Relaxed structures: P-4m2 AlInP2(100) [zincblende (110)] on P-4m2 Ga2AsP(100) [zincblende (110)]

1 cell of AlInP2(100) on 1 of Ga2AsP(100), with [010] along [010]; the film is strained by −2.2% and −2.2% in the plane and +1.7% along its normal. The learned potential PET-MAD placed the film on the substrate, for up to three pairs of terminations. DFT then relaxed up to 6 Å on each side of the interface, with the rest of the substrate held and the rest of the film rigid, and the same atoms of each slab alone.

The interface (5 Al, 6 As, 12 Ga, 5 In and 16 P atoms), relaxed in r2SCAN+rVV10:
44
Lattice="3.9122 0 0 0 5.5611 0 0 0 56" pbc="T T F"
As 0 0.17 6.939
Ga 1.956 4.547 7.674
Ga 0.007 1.435 9.061
P 1.962 2.784 9.208
As 0.004 0.038 11.1
Ga 1.96 4.15 11.158
Ga 0 1.439 13.086
P 1.956 2.781 13.086
As 0 0 15.042
Ga 1.956 4.122 15.042
Ga 0 1.439 16.998
P 1.956 2.781 16.998
As 0 0 18.954
Ga 1.956 4.122 18.954
Ga 0 1.439 20.91
P 1.956 2.781 20.91
As 0 0 22.866
Ga 1.956 4.122 22.866
Ga 3.909 1.438 24.819
P 1.953 2.778 24.819
As 3.907 0.001 26.773
Ga 1.95 4.122 26.773
Ga 3.904 1.438 28.733
P 1.948 2.784 28.737
Al 1.945 4.223 30.637
P 3.901 5.552 30.578
In 3.898 1.447 32.641
P 1.942 3.013 32.676
Al 1.94 4.241 34.703
P 3.896 5.545 34.689
In 3.894 1.453 36.734
P 1.94 3.016 36.734
Al 1.939 4.237 38.767
P 3.896 5.53 38.768
In 3.894 1.453 40.801
P 1.94 3.016 40.801
Al 1.939 4.237 42.833
P 3.896 5.53 42.834
In 3.897 1.476 44.828
P 1.942 3.042 44.883
P 3.902 5.557 46.886
Al 1.945 4.26 46.956
In 3.895 1.877 48.504
P 1.941 3.235 49.093

The strained slab of P-4m2 AlInP2(100) [zincblende (110)] alone (5 Al, 5 In and 10 P atoms), relaxed in r2SCAN+rVV10:
20
Lattice="3.9122 0 0 0 5.5611 0 0 0 32" pbc="T T F"
P 3.89 0.096 6.636
Al 1.933 4.62 7.34
In 3.896 1.435 8.815
P 1.939 2.991 9.005
P 3.893 0.003 10.939
Al 1.936 4.261 11.007
In 3.889 1.451 13.006
P 1.934 3.014 13.006
Al 1.933 4.236 15.039
P 3.89 5.528 15.04
In 3.889 1.451 17.072
P 1.934 3.014 17.072
Al 1.933 4.236 19.105
P 3.89 5.528 19.106
In 3.892 1.474 21.1
P 1.936 3.04 21.155
Al 1.94 4.258 23.227
P 3.896 5.556 23.158
In 3.89 1.875 24.775
P 1.935 3.233 25.364

The interface (5 Al, 6 As, 12 Ga, 5 In and 16 P atoms), relaxed in r2SCAN+rVV10:
44
Lattice="3.9122 0 0 0 5.5611 0 0 0 56" pbc="T T F"
As 0 0.17 6.825
Ga 1.956 4.547 7.561
Ga 0.007 1.435 8.947
P 1.962 2.784 9.094
As 0.004 0.038 10.986
Ga 1.96 4.15 11.044
Ga 0 1.439 12.972
P 1.956 2.781 12.972
As 0 0 14.928
Ga 1.956 4.122 14.928
Ga 0 1.439 16.884
P 1.956 2.781 16.884
As 0 0 18.84
Ga 1.956 4.122 18.84
Ga 0 1.439 20.796
P 1.956 2.781 20.796
As 0 0 22.752
Ga 1.956 4.122 22.752
Ga 3.908 1.424 24.725
P 1.952 2.767 24.683
Ga 1.95 4.124 26.608
As 3.906 5.552 26.694
P 1.943 2.764 28.524
Ga 3.899 1.449 28.653
In 1.937 4.245 30.568
P 3.894 0.24 30.667
P 1.932 2.782 32.626
Al 3.888 1.487 32.669
P 3.887 0.256 34.683
In 1.93 4.258 34.667
Al 3.883 1.487 36.702
P 1.927 2.779 36.703
P 3.883 0.265 38.736
In 1.925 4.264 38.736
Al 3.883 1.487 40.769
P 1.927 2.779 40.77
P 3.883 0.265 42.803
In 1.925 4.264 42.803
Al 3.886 1.511 44.803
P 1.93 2.816 44.87
P 3.888 0.242 46.806
In 1.933 4.247 46.994
Al 3.882 1.87 48.472
P 1.927 2.904 49.175

The strained slab of P-4m2 AlInP2(100) [zincblende (110)] alone (5 Al, 5 In and 10 P atoms), relaxed in r2SCAN+rVV10:
20
Lattice="3.9122 0 0 0 5.5611 0 0 0 32" pbc="T T F"
P 3.882 0.475 6.621
In 1.926 4.664 7.196
Al 3.884 1.484 8.762
P 1.928 2.794 8.83
P 3.884 0.285 10.846
In 1.928 4.279 10.883
Al 3.883 1.487 12.894
P 1.927 2.779 12.895
P 3.883 0.265 14.928
In 1.925 4.264 14.928
Al 3.883 1.487 16.96
P 1.927 2.779 16.961
P 3.883 0.265 18.994
In 1.925 4.264 18.994
Al 3.886 1.511 20.995
P 1.93 2.816 21.062
P 3.888 0.242 22.997
In 1.933 4.247 23.186
Al 3.882 1.87 24.664
P 1.927 2.904 25.367

The interface (5 Al, 6 As, 12 Ga, 5 In and 16 P atoms), relaxed in r2SCAN+rVV10:
44
Lattice="3.9122 0 0 0 5.5611 0 0 0 56" pbc="T T F"
P 1.956 2.947 6.97
Ga 3.911 1.808 7.511
Ga 1.962 4.116 9.038
As 0.005 5.553 9.082
P 1.958 2.796 11.039
Ga 0.002 1.444 11.053
As 0 0 13
Ga 1.956 4.122 13
Ga 0 1.439 14.956
P 1.956 2.781 14.956
As 0 0 16.912
Ga 1.956 4.122 16.912
Ga 0 1.439 18.868
P 1.956 2.781 18.868
As 0 0 20.824
Ga 1.956 4.122 20.824
Ga 0 1.439 22.78
P 1.956 2.781 22.78
As 3.911 0.006 24.745
Ga 1.954 4.131 24.722
Ga 3.909 1.444 26.709
P 1.953 2.784 26.666
Ga 1.953 4.144 28.591
As 3.909 0.013 28.683
P 1.951 2.783 30.516
Al 3.908 1.466 30.655
In 1.951 4.248 32.581
P 3.907 0.25 32.672
P 1.95 2.796 34.648
Al 3.907 1.492 34.685
P 3.906 0.259 36.707
In 1.949 4.258 36.707
Al 3.906 1.481 38.739
P 1.951 2.773 38.74
P 3.906 0.259 40.773
In 1.949 4.258 40.773
Al 3.906 1.481 42.806
P 1.951 2.773 42.807
In 1.952 4.281 44.801
P 3.909 0.286 44.856
Al 0 1.503 46.928
P 1.956 2.801 46.858
In 1.95 4.681 48.476
P 3.908 0.479 49.065
